Relaxed structures from a DFT study of the aqueous cleavage of the Si-N bond of Si(OH)3-N(CH3)2 (a cluster model of SiCN) by OH⁻; 3 further explicit waters

They can include metastable forms and fragments. Learned potentials proposed many of the starting structures.

The reactants' complex (2 C, 16 H, 1 N, 7 O and 1 Si atoms, charge -1, singlet), relaxed in B3LYP-D4 in a continuum of water:
27
pbc="F F F"
C 1.79 -0.268 -0.791
N 0.933 -0.246 0.423
C 1.69 -0.68 1.626
Si -0.734 -1.142 0.203
O -1.46 -1.004 1.596
O -0.227 -2.717 -0.032
O -1.333 -0.517 -1.13
O -0.524 -1.542 -3.416
O -1.682 1.331 2.693
O -1.335 2.051 -1.544
O 0.001 2.498 0.838
H 2.083 -1.303 -1.013
H 2.691 0.336 -0.616
H 1.229 0.143 -1.638
H 2.586 -0.054 1.741
H 1.051 -0.579 2.511
H 1.99 -1.729 1.509
H -0.822 -1.139 -2.541
H 0.008 -2.948 -0.943
H -1.631 0.406 2.263
H 0.404 -1.282 -3.499
H -0.509 2.455 -0.007
H -2.606 1.605 2.606
H -2.258 2.344 -1.558
H -1.373 1.048 -1.389
H -0.635 2.185 1.526
H 0.671 0.749 0.581

The products' complex (2 C, 16 H, 1 N, 7 O and 1 Si atoms, charge -1, singlet), relaxed in B3LYP-D4 in a continuum of water:
27
pbc="F F F"
C -2.085 0.171 -0.22
N -1.841 -0.915 -1.171
C -1.833 -0.471 -2.566
Si 1.589 -0.856 0.06
O 0.576 -1.946 -0.642
O 1.676 0.411 -1.012
O 3.081 -1.609 0.108
O 1.204 -0.406 1.535
O 2.091 2.929 0.057
O -0.576 -1.785 2.889
O 0.574 2.029 2.107
H -2.124 -0.232 0.802
H -1.258 0.896 -0.27
H -3.028 0.713 -0.425
H -2.766 0.05 -2.854
H -0.992 0.222 -2.724
H -1.695 -1.337 -3.23
H -0.362 -1.593 -0.842
H 1.894 1.3 -0.645
H 3.424 -1.924 -0.741
H -1.378 -1.795 2.346
H 2.998 3.075 0.365
H 1.57 2.713 0.876
H -2.56 -1.631 -1.052
H 0.096 -1.267 2.343
H 0.818 1.057 1.908
H 0.907 2.202 3

An intermediate (2 C, 16 H, 1 N, 7 O and 1 Si atoms, charge -1, singlet), relaxed in B3LYP-D4 in a continuum of water:
27
pbc="F F F"
C -1.945 -0.958 0.197
N -1.151 -0.066 1.06
C -2.028 0.699 1.966
Si 0.333 1.069 -0.003
O 0.906 -0.32 -0.602
O 1.419 2.203 -0.793
O 0.801 1.488 1.568
O -1.028 1.834 -0.644
O -0.029 -1.191 -2.9
O 3.319 -0.128 -1.577
O 1.265 -2.441 0.875
H -1.277 -1.584 -0.404
H -2.568 -0.353 -0.476
H -2.603 -1.605 0.8
H -1.421 1.311 2.642
H -2.664 0.022 2.562
H -2.676 1.358 1.373
H 1.101 -1.621 0.305
H 3.925 -0.352 -0.856
H 1.52 2.135 1.55
H 2.249 1.781 -1.062
H 0.322 -0.843 -2.021
H 0.707 -1.078 -3.518
H 2.392 -0.242 -1.182
H -0.772 2.517 -1.279
H -0.557 -0.662 1.643
H 0.461 -2.971 0.777
